Relaxed surfaces of Be2FSbO3 (R3)

Miller indices refer to the conventional cell with roughly a = 4.8 Å, c = 12.4 Å. A slab's termination, or an adsorbate's site, needn't be the most stable one. Unless it was free, the lattice is the bulk crystal's, which may come from another functional.

A (0001) slab (16 Be, 8 F, 24 O and 8 Sb atoms), relaxed in r2SCAN+rVV10 with the first 26 atoms held:
56
Lattice="4.7901 0 0 0 8.2967 0 0 0 30.8844" pbc="T T F"
Be 0 2.766 12.898
Be 2.395 6.914 12.898
O 3.954 1.452 13.39
O 1.555 2.699 13.39
O 4.07 4.146 13.39
O 1.559 5.6 13.39
O 3.95 6.847 13.39
O 1.675 8.294 13.39
Be 2.395 1.383 13.709
Be 0 5.531 13.709
Sb 0 0 14.463
Sb 2.395 4.148 14.463
F 2.395 1.383 15.442
F 0 5.531 15.442
Be 2.395 1.383 17.049
Be 0 5.531 17.049
O 1.559 0.069 17.541
O 3.95 1.316 17.541
O 1.675 2.763 17.541
O 3.954 4.218 17.541
O 1.555 5.464 17.541
O 4.07 6.912 17.541
Be 0 0 17.86
Be 2.395 4.148 17.86
Sb 0 2.766 18.614
Sb 2.395 6.914 18.614
F 4.595 0.347 6.943
Be 4.708 0.129 8.352
Be 2.35 6.894 8.725
O 3.886 6.993 8.836
O 1.637 5.501 8.909
O 1.5 8.173 8.931
Be 2.358 4.11 9.02
O 4.061 1.372 9.308
O 1.521 2.837 9.295
O 3.893 4.113 9.273
Be 4.736 2.779 9.614
Sb 4.769 5.748 10.051
Sb 2.31 1.182 10.177
F 4.742 2.813 11.338
F 2.442 6.88 11.361
F 4.757 0.016 19.669
F 2.415 4.131 19.652
Be 2.41 4.208 21.223
Be 0.046 8.285 21.235
Be 0.007 2.795 21.563
O 1.631 0.004 21.658
O 1.55 2.892 21.749
O 1.691 5.56 21.723
O 4.124 1.407 21.794
O 3.956 4.083 21.764
O 4.025 7.001 21.841
Be 2.424 6.948 22.148
Sb 2.391 1.407 22.786
Sb 0.074 5.531 22.852
F 2.259 6.995 23.701

A (0001) slab (8 Be, 4 F, 12 O and 4 Sb atoms), relaxed in r2SCAN+rVV10 with the first 12 atoms held:
28
Lattice="4.7901 0 0 -2.3951 4.1484 0 0 0 29.2779" pbc="T T F"
O -0.836 1.452 11.784
O 1.555 2.699 11.784
O -0.72 4.146 11.784
Be 2.395 1.383 12.102
Sb 0 0 12.856
F 2.395 1.383 13.836
Be 2.395 1.383 15.442
O 1.559 0.069 15.935
O 3.95 1.316 15.935
O 1.675 2.763 15.935
Be 0 0 16.253
Sb 0 2.766 17.007
Be 0 0 7.549
O -0.721 1.367 7.679
O 1.571 2.841 7.679
O -0.851 4.089 7.679
Be 0 2.766 8.011
Sb 2.395 1.383 8.825
F 0 2.766 9.673
Be 0 2.766 11.368
F 0 0 17.902
Be 0 0 19.574
O -0.741 1.376 19.983
O 1.574 2.818 19.983
O -0.832 4.102 19.983
Be 0 2.766 20.424
Sb 2.395 1.383 21.098
F 0 2.766 21.964

A (0001) slab (24 Be, 12 F, 36 O and 12 Sb atoms), relaxed in r2SCAN+rVV10 with the first 39 atoms held:
84
Lattice="4.7901 0 0 2.3951 12.4451 0 0 0 30.8844" pbc="T T F"
Be 4.79 2.766 12.898
Be 2.395 6.914 12.898
Be 4.79 11.062 12.898
O 3.954 1.452 13.39
O 1.555 2.699 13.39
O 4.07 4.146 13.39
O 1.559 5.6 13.39
O 3.95 6.847 13.39
O 1.675 8.294 13.39
O 3.954 9.749 13.39
O 6.346 10.995 13.39
O 4.07 12.443 13.39
Be 2.395 1.383 13.709
Be 4.79 5.531 13.709
Be 2.395 9.679 13.709
Sb 0 0 14.463
Sb 2.395 4.148 14.463
Sb 4.79 8.297 14.463
F 2.395 1.383 15.442
F 4.79 5.531 15.442
F 2.395 9.679 15.442
Be 2.395 1.383 17.049
Be 4.79 5.531 17.049
Be 2.395 9.679 17.049
O 1.559 0.069 17.541
O 3.95 1.316 17.541
O 1.675 2.763 17.541
O 3.954 4.218 17.541
O 1.555 5.464 17.541
O 4.07 6.912 17.541
O 6.349 8.366 17.541
O 3.95 9.612 17.541
O 6.466 11.06 17.541
Be 0 0 17.86
Be 2.395 4.148 17.86
Be 4.79 8.297 17.86
Sb 4.79 2.766 18.614
Sb 2.395 6.914 18.614
Sb 4.79 11.062 18.614
F 4.625 0.311 6.94
Be 4.714 0.114 8.356
Be 4.745 11.049 8.765
O 6.284 11.129 8.846
O 4.022 9.662 8.929
Be 4.763 8.306 9.045
O 3.891 12.319 8.96
Be 2.353 4.111 9.138
O 4.051 1.343 9.301
O 1.526 2.822 9.3
O 3.905 4.086 9.27
O 1.662 5.521 9.302
O 3.934 7.01 9.283
O 6.292 8.269 9.298
Be 4.741 2.726 9.6
Be 2.363 6.96 9.621
Sb 2.376 9.934 10.105
Sb 2.319 1.162 10.22
Sb 4.751 5.52 10.358
F 4.738 2.813 11.305
F 2.382 6.923 11.296
F 4.848 11.025 11.321
F 2.364 4.224 19.583
F 4.826 8.239 19.591
F 7.168 12.441 19.61
Be 0.074 0.003 21.228
Be 2.448 4.118 21.181
Be 4.796 8.306 21.205
O 1.657 2.801 21.62
O 4.028 4.134 21.559
Be 2.394 6.908 21.613
O 4.069 9.671 21.609
O 4.05 12.397 21.621
O 3.937 6.996 21.702
O 6.339 8.194 21.739
O 4.17 1.383 21.778
O 1.729 5.509 21.804
O 6.43 11.122 21.773
Be 4.88 2.805 22.051
Be 4.827 11.049 22.081
Sb 2.443 1.369 22.763
Sb 4.766 5.483 22.778
Sb 2.489 9.673 22.802
F 4.921 3.114 23.596
F 4.657 10.977 23.631
